Relaxed structures: P63/mmc TiSe(10-10) on Fd-3m ScNi2(100)

2 cells of TiSe(10-10) on 2 of ScNi2(100), with [1-210] along [001]; the film is strained by +1.2% and +0.1% in the plane and −0.5% along its normal. The learned potential PET-MAD placed the film on the substrate, for up to three pairs of terminations. DFT then relaxed up to 6 Å on each side of the interface, with the rest of the substrate held and the rest of the film rigid, and the same atoms of each slab alone.

The interface (28 Ni, 14 Sc, 16 Se and 16 Ti atoms), relaxed in r2SCAN+rVV10:
74
Lattice="4.835 4.835 0 -4.835 4.835 0 0 0 36" pbc="T T F"
Sc -2.418 4.831 6.517
Sc 2.417 4.831 6.517
Ni 0.003 1.257 7.316
Ni 0.004 3.576 7.318
Ni 0.003 6.092 7.316
Ni 0.004 8.411 7.318
Sc -2.418 7.25 8.232
Sc 2.417 7.25 8.232
Ni -3.624 4.835 8.943
Ni -1.216 4.835 8.94
Ni 1.211 4.835 8.943
Ni 3.619 4.835 8.94
Sc 0 2.418 9.87
Sc 0 7.253 9.87
Ni -2.416 3.632 10.68
Ni 2.419 3.632 10.68
Ni -2.416 6.037 10.679
Ni 2.419 6.037 10.679
Sc 0 0.001 11.546
Sc 0 4.836 11.546
Ni -1.212 2.418 12.374
Ni 1.208 2.41 12.365
Ni -1.221 7.251 12.386
Ni 1.209 7.258 12.381
Sc -2.417 4.834 13.283
Sc 2.421 4.839 13.267
Ni -0.005 1.209 14.076
Ni 0.02 3.633 14.06
Ni 0.015 6.047 14.073
Ni -0.01 8.459 14.077
Sc -2.312 2.411 14.962
Sc 2.314 2.433 14.968
Ni -3.595 4.827 15.696
Ni -1.184 4.788 15.739
Ni 1.209 4.831 15.769
Ni 3.612 4.853 15.766
Sc 0.023 7.223 16.573
Sc -0.104 2.442 17.034
Ni -2.381 6.082 17.327
Ni -2.433 3.609 17.473
Ni 2.346 3.69 17.459
Ni 2.356 6.067 17.487
Se -3.916 5.075 18.749
Se -1.081 7.169 18.933
Ti 3.267 4.84 19.406
Ti -1.453 4.652 19.582
Ti 1.359 7.475 19.763
Ti 1.387 2.575 19.899
Se 1.039 4.988 20.643
Se -1.108 2.357 20.658
Se -2.306 5.998 21.718
Se -0.092 8.656 21.663
Ti -2.533 3.535 22.526
Ti 2.269 3.578 22.553
Ti 0.184 1.44 22.708
Ti 0.168 6.311 22.701
Se -0.069 3.793 23.644
Se 2.509 6.043 23.642
Se -3.621 4.907 24.687
Se -1.204 7.325 24.687
Ti 1.241 2.461 25.68
Ti -1.232 4.935 25.683
Ti 3.659 4.878 25.68
Ti 1.185 7.353 25.683
Se -1.206 2.489 26.467
Se 1.212 4.906 26.467
Se -2.41 6.124 27.803
Se 0.007 8.541 27.803
Ti -0.128 1.426 28.359
Ti -2.269 3.566 28.36
Ti 2.29 3.844 28.359
Ti 0.148 5.984 28.36
Se 0.009 3.706 29.627
Se 2.426 6.123 29.627

The strained slab of P63/mmc TiSe(10-10) alone (16 Se and 16 Ti atoms), relaxed in r2SCAN+rVV10:
32
Lattice="4.835 4.835 0 -4.835 4.835 0 0 0 24" pbc="T T F"
Se -3.606 4.912 6.548
Se -1.188 7.329 6.548
Ti 1.347 2.378 7.806
Ti 3.764 4.796 7.806
Ti -1.304 5.029 7.805
Ti 1.114 7.447 7.805
Se -1.188 2.494 8.311
Se 1.23 4.911 8.311
Se -2.405 6.113 9.683
Se 0.013 8.53 9.683
Ti -0.015 1.306 10.366
Ti -2.376 3.667 10.364
Ti 2.403 3.723 10.366
Ti 0.041 6.084 10.364
Se 0.013 3.696 11.442
Se 2.43 6.113 11.442
Se -3.61 4.905 12.507
Se -1.193 7.323 12.507
Ti 1.252 2.459 13.499
Ti -1.222 4.934 13.502
Ti 3.67 4.877 13.499
Ti 1.196 7.351 13.502
Se -1.195 2.487 14.286
Se 1.222 4.904 14.286
Se -2.399 6.122 15.622
Se 0.018 8.539 15.622
Ti -0.117 1.424 16.178
Ti -2.258 3.564 16.179
Ti 2.3 3.842 16.178
Ti 0.159 5.982 16.179
Se 0.019 3.704 17.446
Se 2.437 6.121 17.446

The interface (28 Ni, 14 Sc, 16 Se and 16 Ti atoms), relaxed in r2SCAN+rVV10:
74
Lattice="4.835 4.835 0 -4.835 4.835 0 0 0 35.84" pbc="T T F"
Ni 0.001 1.256 6.615
Ni 0 3.581 6.617
Ni 0.001 6.091 6.615
Ni 0 8.416 6.617
Sc -2.418 2.417 7.172
Sc 2.417 2.417 7.172
Ni -3.624 4.836 8.186
Ni -1.211 4.835 8.187
Ni 1.211 4.836 8.186
Ni 3.624 4.835 8.187
Sc 0.001 2.417 8.962
Sc 0.001 7.252 8.962
Ni -2.417 3.616 9.839
Ni 2.418 3.616 9.839
Ni -2.416 6.052 9.839
Ni 2.419 6.052 9.839
Sc -4.834 4.835 10.673
Sc 0.001 4.835 10.673
Ni -1.209 2.418 11.537
Ni 1.209 2.417 11.537
Ni -1.209 7.253 11.537
Ni 1.209 7.253 11.537
Sc -2.394 4.825 12.398
Sc 2.416 4.827 12.405
Ni 0.033 1.179 13.233
Ni 0 6.027 13.197
Ni -0.018 8.466 13.159
Ni 0.005 3.632 13.282
Sc -2.135 2.394 14.187
Sc 2.263 2.435 14.193
Ni -3.57 4.728 14.836
Ni 1.288 4.86 14.906
Ni 3.676 4.836 14.964
Ni -1.207 4.917 15.013
Sc 0.116 7.303 15.406
Sc 0.026 2.96 16.287
Ni -2.789 6.096 16.532
Ni 2.347 6.075 16.633
Ni -2.433 3.646 16.825
Ni 2.665 3.564 16.808
Sc -4.577 4.656 17.425
Sc -0.85 6.194 17.758
Se 1.051 4.475 18.391
Se -1.147 1.78 18.478
Ti 1.408 2.116 19.26
Ti 1.382 7.037 19.361
Ti -1.472 4.043 19.613
Ti 3.274 4.123 19.663
Se -3.865 4.487 20.348
Se -1.136 6.57 20.402
Se 0.01 2.92 21.412
Se 2.159 5.604 21.444
Ti -2.395 3.226 22.29
Ti 2.46 3.192 22.279
Ti -0.328 0.466 22.458
Ti -0.293 5.246 22.475
Se -2.637 5.557 23.38
Se -0.034 7.794 23.377
Se -1.315 1.853 24.436
Se 1.102 4.271 24.436
Ti 1.073 1.881 25.432
Ti -1.288 4.242 25.429
Ti 3.491 4.299 25.432
Ti 1.13 6.66 25.429
Se -3.735 4.27 26.215
Se -1.318 6.687 26.215
Se -0.104 3.069 27.552
Se 2.313 5.487 27.552
Ti 0.037 0.512 28.108
Ti 2.454 2.93 28.108
Ti -2.657 3.207 28.108
Ti -0.239 5.625 28.108
Se -2.521 5.487 29.375
Se -0.103 7.904 29.375

The interface (28 Ni, 14 Sc, 16 Se and 16 Ti atoms), relaxed in r2SCAN+rVV10:
74
Lattice="4.835 4.835 0 -4.835 4.835 0 0 0 38.4" pbc="T T F"
Ni -0.001 3.244 7.617
Ni -0.001 8.079 7.617
Sc -2.418 7.178 8.072
Sc 2.417 7.178 8.072
Ni -3.66 4.836 8.93
Ni -1.183 4.835 8.931
Ni 1.175 4.836 8.93
Ni 3.652 4.835 8.931
Sc -0.001 2.349 9.829
Sc -0.001 7.184 9.829
Ni -2.42 3.637 10.597
Ni 2.415 3.637 10.597
Ni -2.42 6.051 10.594
Ni 2.415 6.051 10.594
Sc 0 4.809 11.474
Sc 0 9.644 11.474
Ni -1.218 2.417 12.319
Ni 1.214 2.417 12.323
Ni -1.219 7.252 12.319
Ni 1.214 7.252 12.323
Sc -2.417 4.835 13.162
Sc 2.418 4.835 13.162
Ni 0.012 1.212 14.024
Ni 0.011 3.63 14.017
Ni 0.011 6.035 14.003
Ni 0.012 8.46 14.018
Sc -2.367 2.417 14.888
Sc -2.377 7.242 14.895
Ni -1.238 4.825 15.72
Ni 3.597 4.82 15.683
Ni -3.642 4.825 15.753
Ni 1.201 4.819 15.75
Sc 0.085 2.492 16.519
Sc 0.083 7.128 16.478
Ni -2.344 3.618 17.447
Ni 2.432 3.618 17.435
Ni -2.343 6.038 17.419
Ni 2.462 6.106 17.382
Sc -0.084 9.581 18.067
Sc 0.118 4.908 18.512
Ni -0.961 2.461 18.907
Ni -0.884 7.189 18.927
Se 2.46 3.957 19.924
Se 0.569 1.153 20.198
Ti -1.841 6.328 20.961
Ti 2.982 6.339 20.95
Ti 0.073 8.407 21.182
Ti 0.18 3.462 21.31
Se -2.235 3.829 21.96
Se 0.482 5.987 21.953
Se 3.798 4.965 23.036
Se 1.631 2.337 23.075
Ti -0.728 7.388 23.826
Ti -0.798 2.6 23.87
Ti 1.35 4.694 24.04
Ti -3.515 4.707 24.069
Se -1.002 4.944 24.98
Se 1.58 7.198 24.985
Se 0.301 1.249 26.035
Se 2.719 3.666 26.035
Ti 0.329 3.638 27.028
Ti -2.145 6.112 27.03
Ti 2.746 6.055 27.028
Ti 0.272 8.53 27.03
Se -2.118 3.665 27.814
Se 0.299 6.083 27.814
Se 1.512 2.465 29.15
Se 3.93 4.883 29.15
Ti -1.04 2.603 29.706
Ti -3.182 4.743 29.707
Ti 1.377 5.021 29.706
Ti -0.764 7.161 29.707
Se -0.904 4.882 30.974
Se 1.514 7.3 30.974
